Relaxed structures from a DFT study of F on O's site next to a vacancy of Ge in GeO2 (P42/mnm)

They can include metastable forms, forms that only their symmetry keeps from distorting, and reference structures, such as a clean host or a free molecule. Many lattices were held, and may come from another functional. Learned potentials proposed many of the starting structures, and made any amorphous part.

A supercell with the defect (1 F, 47 Ge and 95 O atoms, charge -2, net moment 1 μB), relaxed in HSE06:
143
Lattice="0 8.8233 8.6103 8.8233 0 -8.6103 0 8.8233 -8.6103" pbc="T T T"
O 7.489 7.461 -14.363
O 7.968 5.267 -12.911
Ge 6.623 6.631 -12.918
O 5.32 8.007 -12.945
O 7.968 9.674 -12.929
Ge 8.819 4.407 -11.48
O 7.485 7.478 -11.478
Ge 4.349 8.761 -11.494
Ge 8.821 8.821 -11.487
O 5.756 10.167 -11.478
O 7.453 11.865 -11.49
Ge 8.77 13.181 -11.476
O 7.959 14.074 -10.067
O 7.978 5.272 -10.043
Ge 6.607 6.624 -10.044
O 5.28 7.983 -10.034
O 3.572 9.693 -10.034
O 7.968 9.676 -10.046
Ge 6.612 11.024 -10.046
O 5.265 12.38 -10.046
O 7.486 3.075 -8.594
O 5.798 5.766 -8.601
O 3.1 7.516 -8.56
O 7.485 7.482 -8.608
Ge 4.454 8.865 -8.616
O 5.776 10.187 -8.599
O 7.474 11.886 -8.616
Ge 4.414 13.237 -8.605
O 7.977 0.849 -7.192
Ge 6.63 2.218 -7.183
O 5.261 3.565 -7.192
O 3.576 5.286 -7.194
O 7.99 5.28 -7.164
Ge 2.124 6.535 -7.241
Ge 6.628 6.619 -7.177
O 0.875 7.987 -7.194
O 5.281 7.977 -7.176
O 3.564 9.692 -7.177
O 7.973 9.677 -7.162
Ge 2.207 11.04 -7.177
Ge 6.635 11.046 -7.166
O 5.266 12.385 -7.162
Ge 6.613 15.426 -7.175
O 7.907 14.046 -7.145
O 5.771 1.359 -5.762
O 3.049 3.078 -5.753
Ge 4.411 4.419 -5.764
O 3.04 7.451 -5.761
Ge 0.008 8.822 -5.764
O 7.476 3.064 -5.738
O 1.334 5.746 -5.721
O 5.769 5.764 -5.743
O 7.471 7.468 -5.735
Ge 4.384 8.795 -5.75
O 1.353 10.18 -5.743
O 5.757 10.169 -5.742
O 3.057 11.882 -5.735
O 7.463 11.874 -5.719
Ge 4.407 13.238 -5.715
Ge 8.815 13.226 -5.734
O 5.747 14.599 -5.73
O 3.595 0.908 -4.335
Ge 2.22 2.212 -4.307
Ge 6.596 2.184 -4.313
O 0.855 3.556 -4.301
O 5.262 3.556 -4.318
O 3.561 5.265 -4.315
O 7.955 5.253 -4.298
Ge 2.207 6.618 -4.324
Ge 6.61 6.618 -4.302
O 0.854 7.972 -4.315
O 5.249 7.956 -4.314
O 3.544 9.661 -4.314
O 7.977 9.668 -4.287
Ge 2.206 11.022 -4.302
Ge 6.605 11.017 -4.298
O 0.841 12.367 -4.299
O 5.257 12.388 -4.287
O 3.541 14.08 -4.293
Ge 2.291 15.527 -4.257
F 1.293 14.528 -2.986
O 3.103 16.338 -2.952
O 3.066 3.074 -2.867
Ge 4.409 4.409 -2.876
O 1.355 5.766 -2.873
O 5.752 5.754 -2.872
O 3.058 7.47 -2.875
O 7.442 7.47 -2.878
Ge 4.411 8.823 -2.873
O 1.343 10.163 -2.872
O 5.75 10.161 -2.886
O 3.058 11.854 -2.878
O 7.475 11.886 -2.885
O 5.789 14.603 -2.879
Ge 4.398 13.265 -2.827
O 0.839 12.371 -1.457
Ge 2.212 2.196 -1.434
O 0.861 3.566 -1.433
O 3.557 5.267 -1.435
Ge 2.207 6.618 -1.437
Ge 6.63 6.611 -1.439
O 0.856 7.968 -1.436
O 5.26 7.964 -1.438
O 3.552 9.671 -1.438
O 7.916 9.73 -1.436
Ge 2.2 11.042 -1.438
Ge 6.618 11.03 -1.437
O 5.318 12.328 -1.436
O 3.621 14.035 -1.428
O 0.798 16.855 -1.429
O 1.354 1.387 0.009
O 3.07 3.073 0.002
Ge 0.002 4.413 0.003
O 1.355 5.766 0.005
O 5.752 5.756 -0.006
O 3.058 7.47 0.001
O 7.448 7.455 0.007
Ge 0.003 8.826 0.005
Ge 4.417 8.829 -0.002
O 1.344 10.164 -0.006
O 5.762 10.174 0.014
O 3.043 11.859 0.007
Ge 4.392 13.24 -0.044
Ge 0.051 13.286 0.012
O 1.291 14.525 0.085
O 0.869 3.578 1.447
O 3.558 5.264 1.444
Ge 2.206 6.618 1.45
O 0.852 7.969 1.444
O 5.269 7.969 1.428
O 3.557 9.68 1.428
Ge 2.191 11.025 1.436
O 0.811 12.319 1.465
O 3.08 7.492 2.843
Ge 0.024 4.435 2.883
O 1.374 5.786 2.902
Ge 0.003 8.818 2.895
Ge 4.422 8.834 2.861
O 1.364 10.159 2.88
O 0.845 7.953 4.317
O 1.368 10.201 5.732
Ge 0.029 8.81 5.783
Ge 0.005 8.803 8.566
